Relaxed crystal structures

La4NiMn3O12 (P-1), relaxed in r2SCAN+U:
{"group": "P-1", "cell": {"a": 5.531, "b": 5.518, "c": 7.799, "alpha": 90.03, "beta": 90.06, "gamma": 89.9}, "sites": [["La", "2i", 0.9969, 0.0249, 0.2475], ["La", "2i", 0.5082, 0.5279, 0.2469], ["Ni", "1d", 0.5, 0, 0], ["Mn", "1c", 0, 0.5, 0], ["Mn", "1f", 0.5, 0, 0.5], ["Mn", "1g", 0, 0.5, 0.5], ["O", "2i", 0.0701, 0.4904, 0.2483], ["O", "2i", 0.4328, 0.989, 0.2583], ["O", "2i", 0.7314, 0.2852, 0.0359], ["O", "2i", 0.7866, 0.771, 0.036], ["O", "2i", 0.7246, 0.2814, 0.4616], ["O", "2i", 0.7808, 0.7777, 0.4625]]}

La4NiMn3O12 (R-3), relaxed in r2SCANh:
{"group": "R-3", "cell": {"a": 5.534, "c": 26.545}, "sites": [["La", "6c", 0, 0, 0.1233], ["La", "6c", 0, 0, 0.3732], ["Ni", "3a", 0, 0, 0], ["Mn", "3b", 0, 0, 0.5], ["Mn", "6c", 0, 0, 0.2501], ["O", "18f", 0.3446, 0.2347, 0.0425], ["O", "18f", 0.9857, 0.4324, 0.1239]]}

La4NiMn3O12 (P-1), relaxed in r2SCAN+U:
{"group": "P-1", "cell": {"a": 5.535, "b": 9.556, "c": 9.556, "alpha": 70.57, "beta": 89.88, "gamma": 89.88}, "sites": [["La", "2i", 0.0043, 0.3866, 0.8666], ["La", "2i", 0.0069, 0.8899, 0.3565], ["La", "2i", 0.4945, 0.1405, 0.1072], ["La", "2i", 0.494, 0.6359, 0.6169], ["Ni", "1a", 0, 0, 0], ["Ni", "1e", 0.5, 0.5, 0], ["Mn", "1f", 0.5, 0, 0.5], ["Mn", "1g", 0, 0.5, 0.5], ["Mn", "2i", 0.001, 0.2503, 0.249], ["Mn", "2i", 0.4985, 0.2501, 0.7494], ["O", "2i", 0.0694, 0.377, 0.3642], ["O", "2i", 0.0713, 0.876, 0.867], ["O", "2i", 0.2123, 0.8666, 0.5956], ["O", "2i", 0.2158, 0.3668, 0.095], ["O", "2i", 0.2271, 0.1619, 0.8751], ["O", "2i", 0.2335, 0.6606, 0.3771], ["O", "2i", 0.2696, 0.1242, 0.3377], ["O", "2i", 0.2689, 0.6231, 0.84], ["O", "2i", 0.2846, 0.4039, 0.6329], ["O", "2i", 0.2878, 0.9059, 0.133], ["O", "2i", 0.4297, 0.1355, 0.6223], ["O", "2i", 0.4299, 0.6329, 0.1248]]}

Ac4NiMn3O12 (R-3), relaxed in r2SCAN+U:
{"group": "R-3", "cell": {"a": 5.606, "c": 27.289}, "sites": [["Ac", "6c", 0, 0, 0.1234], ["Ac", "6c", 0, 0, 0.3735], ["Ni", "3a", 0, 0, 0], ["Mn", "3b", 0, 0, 0.5], ["Mn", "6c", 0, 0, 0.25], ["O", "18f", 0.342, 0.2035, 0.0427], ["O", "18f", 0.99, 0.4647, 0.124]]}

Ac4Mn3PdO12 (R-3), relaxed in r2SCAN+U:
{"group": "R-3", "cell": {"a": 5.688, "c": 27.481}, "sites": [["Ac", "6c", 0, 0, 0.1247], ["Ac", "6c", 0, 0, 0.375], ["Pd", "3a", 0, 0, 0], ["Mn", "3b", 0, 0, 0.5], ["Mn", "6c", 0, 0, 0.2486], ["O", "18f", 0.3358, 0.2168, 0.0427], ["O", "18f", 1.008, 0.4605, 0.1262]]}

Ac4NiMn3O12 (I41/a), relaxed in r2SCAN+U:
{"group": "I4_1/a", "origin": 1, "cell": {"a": 7.889, "c": 15.904}, "sites": [["Ac", "16f", 0.2537, 0.2504, 0.125], ["Mn", "4a", 0, 0, 0], ["Ni", "4b", 0, 0, 0.5], ["Mn", "8e", 0, 0, 0.2497], ["O", "8e", 0, 0, 0.1286], ["O", "8e", 0, 0, 0.3721], ["O", "16f", 0.2547, 0.0272, -0.0001], ["O", "16f", 0.2577, 0.0267, 0.5001]]}

Ac4NiMn3O12 (P4/mnc), relaxed in r2SCAN+U:
{"group": "P4/mnc", "cell": {"a": 7.893, "c": 7.94}, "sites": [["Ac", "8g", 0.2494, 0.7494, 0.25], ["Ni", "2a", 0, 0, 0], ["Mn", "2b", 0, 0, 0.5], ["Mn", "4c", 0, 0.5, 0], ["O", "4e", 0, 0, 0.2578], ["O", "4d", 0, 0.5, 0.25], ["O", "8h", 0.2576, 0.025, 0], ["O", "8h", 0.7509, 0.5248, 0]]}

Ac4NiMn3O12 (C2/m), relaxed in r2SCAN+U:
{"group": "C2/m", "cell": {"a": 9.685, "b": 5.583, "c": 9.693, "beta": 109.13}, "sites": [["Ac", "4i", 0.1235, 0, 0.3697], ["Ac", "4i", 0.3744, 0, 0.121], ["Ni", "2a", 0, 0, 0], ["Mn", "2d", 0, 0.5, 0.5], ["Mn", "4i", 0.7505, 0, 0.2497], ["O", "4i", 0.8539, 0, 0.11], ["O", "4i", 0.3516, 0, 0.6091], ["O", "8j", 0.1188, 0.2563, 0.138], ["O", "8j", 0.1188, 0.7563, 0.6388]]}
